Relaxed structures from a DFT study of AlMe3 adsorbed on bare monoclinic HfO2(-111)

They can include metastable forms and reference structures, such as a clean host or a free molecule. Learned potentials proposed many of the starting structures, and made any amorphous part.

A slab (AlC3H9Hf36O72), relaxed in r2SCAN+rVV10 with the first 36 atoms held:
121
Lattice="11.8704 0 0 -4.9449 11.0328 0 0 0 30" pbc="T T F"
O 7.925 3.174 5
O 2.319 6.852 5
O -3.286 10.529 5
O 10.59 0.415 5.448
O 4.985 4.093 5.448
O -0.62 7.771 5.448
O 4.385 0.5 5.553
O -1.22 4.177 5.553
O 5.045 7.855 5.553
O 8.164 0.628 5.949
Hf 9.442 2.306 5.904
O 2.559 4.306 5.949
Hf 3.837 5.984 5.904
O -3.046 7.983 5.949
Hf -1.768 9.662 5.904
O 1.771 1.988 6.135
O 8.036 5.665 6.135
O 2.431 9.343 6.135
Hf 3.791 2.556 6.16
Hf -1.815 6.234 6.16
Hf 4.451 9.911 6.16
Hf 6.25 0.095 6.445
Hf 0.579 0.316 6.425
Hf 0.645 3.773 6.445
Hf 6.844 3.994 6.425
Hf 6.91 7.45 6.445
Hf 1.239 7.671 6.425
O 5.826 2.099 6.943
O 0.221 5.776 6.943
O 6.486 9.454 6.943
O -0.571 2.208 7.154
O 5.695 5.886 7.154
O 0.089 9.564 7.154
O 8.513 3.061 7.492
O 2.908 6.738 7.492
O -2.697 10.416 7.492
O 3.738 2.892 8.13
O -1.869 6.562 8.129
O 4.397 10.25 8.131
O 6.639 0.182 8.499
O 1.031 3.86 8.501
O 7.296 7.536 8.495
O 0.225 0.27 8.739
O 6.491 3.939 8.733
O 0.885 7.616 8.731
Hf 5.487 2.023 9.031
Hf -0.114 5.701 9.031
Hf 6.142 9.385 9.037
O 4.217 0.43 9.192
O -1.39 4.108 9.21
O 4.873 7.785 9.191
Hf -0.296 2.251 9.311
Hf 5.981 5.92 9.27
Hf 0.378 9.594 9.273
Hf 8.541 3.537 9.5
Hf 2.935 7.216 9.502
Hf -2.669 10.886 9.482
O 9.637 1.673 9.582
O 4.041 5.348 9.572
O -1.567 9.025 9.565
Hf 8.377 0.069 9.749
Hf 2.773 3.766 9.735
Hf -2.838 7.434 9.731
O 1.771 1.837 10.037
O 8.026 5.513 10.037
O 2.422 9.187 10.037
O 7.225 1.924 10.279
O 1.615 5.595 10.282
O -3.985 9.279 10.264
O 4.516 2.881 10.643
O -1.082 6.57 10.636
O 5.169 10.231 10.651
O -0.26 2.705 11.328
O 6.001 6.408 11.275
O 0.396 10.065 11.281
O 8.839 3.585 11.646
O 3.217 7.236 11.62
O -2.377 10.934 11.603
O 2.429 3.673 11.822
O -3.183 7.372 11.806
O 3.064 11.015 11.829
Hf 1.451 1.739 12.245
Hf 7.609 1.994 12.315
Hf 7.662 5.473 12.327
Hf 1.999 5.669 12.337
Hf 2.078 9.129 12.346
Hf -3.607 9.357 12.316
O 0.227 0.113 12.562
Hf 4.466 3.221 12.615
O 6.484 3.788 12.61
Hf -1.137 6.923 12.6
O 0.881 7.455 12.631
Hf 5.128 10.577 12.641
O 5.702 1.472 12.847
O 6.369 8.821 12.838
O 0.091 5.129 12.878
Hf 5.074 7.154 12.874
Hf -0.517 10.822 12.874
Hf -1.262 3.519 12.954
O 9.491 1.564 13.127
O 3.866 5.268 13.221
O -1.737 8.961 13.21
O 3.268 1.673 13.306
O -2.344 5.419 13.271
O 3.929 9.021 13.321
O 0.41 2.528 13.792
O 6.588 6.271 13.767
O 0.992 9.945 13.773
H 9.014 3.522 14.906
H 10.057 0.118 15.162
H 6.812 10.606 15.196
Al -0.215 2.187 15.434
C 9.998 3.478 15.394
C 11.047 0.296 15.614
H -1.661 4.491 15.742
H 9.746 2.904 16.302
H 1.244 3.936 16.642
H 5.968 11.026 16.659
C 0.975 2.89 16.822
H 1.913 2.326 16.863
H 0.54 2.842 17.826

A slab (AlC3H9Hf36O72), relaxed in r2SCAN+rVV10 with the first 36 atoms held:
121
Lattice="11.8704 0 0 -4.9449 11.0328 0 0 0 30" pbc="T T F"
O 7.925 3.174 5
O 2.319 6.852 5
O -3.286 10.529 5
O 10.59 0.415 5.448
O 4.985 4.093 5.448
O -0.62 7.771 5.448
O 4.385 0.5 5.553
O -1.22 4.177 5.553
O 5.045 7.855 5.553
O 8.164 0.628 5.949
Hf 9.442 2.306 5.904
O 2.559 4.306 5.949
Hf 3.837 5.984 5.904
O -3.046 7.983 5.949
Hf -1.768 9.662 5.904
O 1.771 1.988 6.135
O 8.036 5.665 6.135
O 2.431 9.343 6.135
Hf 3.791 2.556 6.16
Hf -1.815 6.234 6.16
Hf 4.451 9.911 6.16
Hf 6.25 0.095 6.445
Hf 0.579 0.316 6.425
Hf 0.645 3.773 6.445
Hf 6.844 3.994 6.425
Hf 6.91 7.45 6.445
Hf 1.239 7.671 6.425
O 5.826 2.099 6.943
O 0.221 5.776 6.943
O 6.486 9.454 6.943
O -0.571 2.208 7.154
O 5.695 5.886 7.154
O 0.089 9.564 7.154
O 8.513 3.061 7.492
O 2.908 6.738 7.492
O -2.697 10.416 7.492
O 3.738 2.892 8.13
O -1.868 6.562 8.129
O 4.397 10.25 8.131
O 6.639 0.182 8.499
O 1.031 3.86 8.501
O 7.296 7.536 8.495
O 0.225 0.27 8.739
O 6.491 3.939 8.733
O 0.885 7.615 8.731
Hf 5.487 2.022 9.031
Hf -0.114 5.701 9.031
Hf 6.142 9.385 9.037
O 4.217 0.429 9.192
O -1.39 4.108 9.21
O 4.873 7.785 9.192
Hf -0.296 2.251 9.311
Hf 5.981 5.919 9.27
Hf 0.377 9.594 9.273
Hf 8.541 3.537 9.5
Hf 2.935 7.216 9.502
Hf -2.67 10.886 9.482
O 9.637 1.672 9.582
O 4.041 5.348 9.572
O -1.567 9.025 9.565
Hf 8.377 0.069 9.749
Hf 2.773 3.765 9.735
Hf -2.838 7.434 9.731
O 1.77 1.837 10.037
O 8.026 5.513 10.037
O 2.421 9.186 10.037
O 7.226 1.923 10.279
O 1.615 5.594 10.282
O -3.985 9.278 10.263
O 4.516 2.88 10.643
O -1.082 6.57 10.636
O 5.168 10.23 10.651
O -0.26 2.705 11.329
O 6.001 6.407 11.275
O 0.396 10.064 11.281
O 8.839 3.585 11.646
O 3.217 7.235 11.619
O -2.377 10.934 11.603
O 2.429 3.673 11.822
O -3.183 7.372 11.806
O 3.065 11.014 11.829
Hf 1.452 1.739 12.245
Hf 7.609 1.993 12.315
Hf 7.662 5.472 12.328
Hf 1.999 5.668 12.337
Hf 2.078 9.128 12.345
Hf -3.606 9.357 12.314
O 0.227 0.112 12.56
Hf 4.466 3.22 12.615
O 6.484 3.788 12.61
Hf -1.137 6.922 12.6
O 0.881 7.455 12.631
Hf 5.128 10.576 12.641
O 5.702 1.471 12.846
O 6.369 8.821 12.835
O 0.091 5.128 12.878
Hf 5.073 7.154 12.874
Hf -0.517 10.822 12.874
Hf -1.261 3.518 12.956
O 9.49 1.563 13.127
O 3.865 5.268 13.221
O -1.737 8.96 13.209
O 3.269 1.673 13.307
O -2.344 5.418 13.271
O 3.928 9.02 13.32
O 0.412 2.526 13.793
O 6.588 6.271 13.767
O 0.992 9.944 13.772
H 9.011 3.516 14.912
H 10.037 0.139 15.185
H 6.789 10.612 15.154
Al -0.215 2.186 15.435
C 9.999 3.477 15.394
C 11.041 0.296 15.611
H -1.661 4.492 15.737
H 9.757 2.905 16.305
H 1.221 3.947 16.642
H 5.993 11.004 16.653
C 0.964 2.899 16.827
H 1.908 2.346 16.876
H 0.522 2.85 17.827

A slab (AlC3H9Hf36O72), relaxed in r2SCAN+rVV10 with the first 36 atoms held:
121
Lattice="11.8704 0 0 -4.9449 11.0328 0 0 0 30" pbc="T T F"
O 7.925 3.174 5
O 2.319 6.852 5
O -3.286 10.529 5
O 10.59 0.415 5.448
O 4.985 4.093 5.448
O -0.62 7.771 5.448
O 4.385 0.5 5.553
O -1.22 4.177 5.553
O 5.045 7.855 5.553
O 8.164 0.628 5.949
Hf 9.442 2.306 5.904
O 2.559 4.306 5.949
Hf 3.837 5.984 5.904
O -3.046 7.983 5.949
Hf -1.768 9.662 5.904
O 1.771 1.988 6.135
O 8.036 5.665 6.135
O 2.431 9.343 6.135
Hf 3.791 2.556 6.16
Hf -1.815 6.234 6.16
Hf 4.451 9.911 6.16
Hf 6.25 0.095 6.445
Hf 0.579 0.316 6.425
Hf 0.645 3.773 6.445
Hf 6.844 3.994 6.425
Hf 6.91 7.45 6.445
Hf 1.239 7.671 6.425
O 5.826 2.099 6.943
O 0.221 5.776 6.943
O 6.486 9.454 6.943
O -0.571 2.208 7.154
O 5.695 5.886 7.154
O 0.089 9.564 7.154
O 8.513 3.061 7.492
O 2.908 6.738 7.492
O -2.697 10.416 7.492
O 3.738 2.893 8.13
O -1.868 6.563 8.128
O 4.397 10.252 8.132
O 6.64 0.182 8.499
O 1.031 3.86 8.501
O 7.295 7.536 8.495
O 0.225 0.27 8.74
O 6.49 3.939 8.733
O 0.885 7.616 8.731
Hf 5.487 2.023 9.031
Hf -0.114 5.701 9.031
Hf 6.141 9.386 9.038
O 4.217 0.43 9.191
O -1.391 4.108 9.207
O 4.873 7.785 9.19
Hf -0.296 2.251 9.31
Hf 5.98 5.92 9.269
Hf 0.378 9.595 9.273
Hf 8.541 3.538 9.499
Hf 2.935 7.216 9.502
Hf -2.669 10.886 9.482
O 9.638 1.673 9.585
O 4.041 5.348 9.573
O -1.566 9.026 9.566
Hf 2.772 3.765 9.735
Hf -2.838 7.435 9.73
Hf 8.378 0.069 9.751
O 1.77 1.837 10.037
O 8.026 5.514 10.036
O 2.421 9.187 10.038
O 7.225 1.924 10.279
O 1.615 5.594 10.282
O -3.984 9.278 10.261
O 4.515 2.879 10.643
O -1.082 6.569 10.637
O 5.167 10.228 10.655
O -0.257 2.714 11.326
O 6.002 6.412 11.274
O 0.397 10.068 11.28
O 8.838 3.589 11.645
O 3.218 7.236 11.619
O -2.374 10.935 11.603
O 2.429 3.674 11.824
O -3.183 7.373 11.804
O 3.065 11.016 11.832
Hf 1.451 1.74 12.245
Hf 7.607 1.996 12.313
Hf 7.662 5.474 12.325
Hf 1.999 5.669 12.337
Hf 2.079 9.129 12.344
Hf -3.606 9.357 12.311
O 0.227 0.113 12.545
Hf 4.465 3.222 12.615
O 6.482 3.79 12.606
Hf -1.137 6.924 12.599
O 0.881 7.456 12.628
Hf 5.127 10.579 12.648
O 5.702 1.473 12.85
O 6.372 8.823 12.842
O 0.093 5.129 12.883
Hf 5.074 7.155 12.874
Hf -0.517 10.823 12.873
Hf -1.263 3.521 12.95
O 9.492 1.568 13.12
O 3.866 5.269 13.221
O -1.736 8.961 13.208
O 3.267 1.675 13.307
O -2.344 5.421 13.27
O 3.928 9.019 13.321
O 0.397 2.514 13.794
O 6.588 6.27 13.766
O 0.992 9.944 13.772
H 9.004 3.539 14.905
H 6.613 10.577 15.031
H 9.895 0.173 15.219
Al -0.257 2.15 15.421
C 9.987 3.479 15.393
C 10.936 0.275 15.565
H -1.654 4.49 15.737
H 9.728 2.912 16.302
H 5.968 10.94 16.596
H 1.232 3.835 16.677
C 0.943 2.79 16.83
H 1.87 2.208 16.855
H 0.509 2.723 17.832

A slab (AlC3H9Hf36O72), relaxed in r2SCAN+rVV10 with the first 36 atoms held:
121
Lattice="11.8704 0 0 -4.9449 11.0328 0 0 0 30" pbc="T T F"
O 7.925 3.174 5
O 2.319 6.852 5
O -3.286 10.529 5
O 10.59 0.415 5.448
O 4.985 4.093 5.448
O -0.62 7.771 5.448
O 4.385 0.5 5.553
O -1.22 4.177 5.553
O 5.045 7.855 5.553
O 8.164 0.628 5.949
Hf 9.442 2.306 5.904
O 2.559 4.306 5.949
Hf 3.837 5.984 5.904
O -3.046 7.983 5.949
Hf -1.768 9.662 5.904
O 1.771 1.988 6.135
O 8.036 5.665 6.135
O 2.431 9.343 6.135
Hf 3.791 2.556 6.16
Hf -1.815 6.234 6.16
Hf 4.451 9.911 6.16
Hf 6.25 0.095 6.445
Hf 0.579 0.316 6.425
Hf 0.645 3.773 6.445
Hf 6.844 3.994 6.425
Hf 6.91 7.45 6.445
Hf 1.239 7.671 6.425
O 5.826 2.099 6.943
O 0.221 5.776 6.943
O 6.486 9.454 6.943
O -0.571 2.208 7.154
O 5.695 5.886 7.154
O 0.089 9.564 7.154
O 8.513 3.061 7.492
O 2.908 6.738 7.492
O -2.697 10.416 7.492
O 3.738 2.892 8.13
O -1.868 6.562 8.129
O 4.397 10.25 8.131
O 6.639 0.182 8.499
O 1.031 3.86 8.501
O 7.296 7.536 8.495
O 0.225 0.27 8.739
O 6.491 3.939 8.733
O 0.885 7.616 8.731
Hf 5.487 2.023 9.031
Hf -0.114 5.701 9.031
Hf 6.142 9.385 9.037
O 4.217 0.429 9.192
O -1.39 4.108 9.21
O 4.873 7.785 9.191
Hf -0.296 2.251 9.31
Hf 5.981 5.92 9.27
Hf 0.378 9.594 9.273
Hf 8.541 3.537 9.5
Hf 2.935 7.216 9.502
Hf -2.669 10.886 9.482
O 9.637 1.672 9.582
O 4.041 5.348 9.572
O -1.567 9.025 9.565
Hf 8.377 0.069 9.749
Hf 2.773 3.766 9.735
Hf -2.838 7.434 9.732
O 1.771 1.837 10.037
O 8.026 5.513 10.037
O 2.422 9.187 10.037
O 7.225 1.924 10.279
O 1.615 5.594 10.282
O -3.985 9.278 10.264
O 4.516 2.88 10.643
O -1.082 6.57 10.637
O 5.169 10.231 10.651
O -0.259 2.705 11.328
O 6.001 6.408 11.275
O 0.396 10.065 11.281
O 8.839 3.585 11.646
O 3.217 7.235 11.62
O -2.376 10.933 11.603
O 2.429 3.673 11.822
O -3.183 7.372 11.806
O 3.065 11.015 11.829
Hf 1.452 1.738 12.244
Hf 7.609 1.994 12.315
Hf 7.662 5.472 12.327
Hf 1.999 5.668 12.337
Hf 2.078 9.129 12.346
Hf -3.607 9.357 12.316
O 0.227 0.112 12.561
Hf 4.466 3.221 12.615
O 6.484 3.788 12.61
Hf -1.137 6.922 12.6
O 0.881 7.455 12.631
Hf 5.128 10.577 12.641
O 5.703 1.472 12.847
O 6.369 8.821 12.838
O 0.091 5.128 12.878
Hf 5.074 7.154 12.874
Hf -0.517 10.822 12.874
Hf -1.261 3.518 12.954
O 9.491 1.564 13.127
O 3.866 5.268 13.221
O -1.737 8.961 13.21
O 3.269 1.673 13.306
O -2.344 5.418 13.272
O 3.929 9.021 13.321
O 0.41 2.527 13.79
O 6.588 6.27 13.767
O 0.992 9.945 13.773
H 9.017 3.519 14.909
H 10.058 0.117 15.158
H 6.812 10.603 15.195
Al -0.213 2.184 15.433
C 10.001 3.476 15.396
C 11.047 0.294 15.612
H -1.657 4.49 15.742
H 9.751 2.904 16.305
H 1.256 3.926 16.639
H 5.966 11.024 16.656
H 1.926 2.314 16.844
C 0.987 2.879 16.816
H 0.563 2.825 17.823
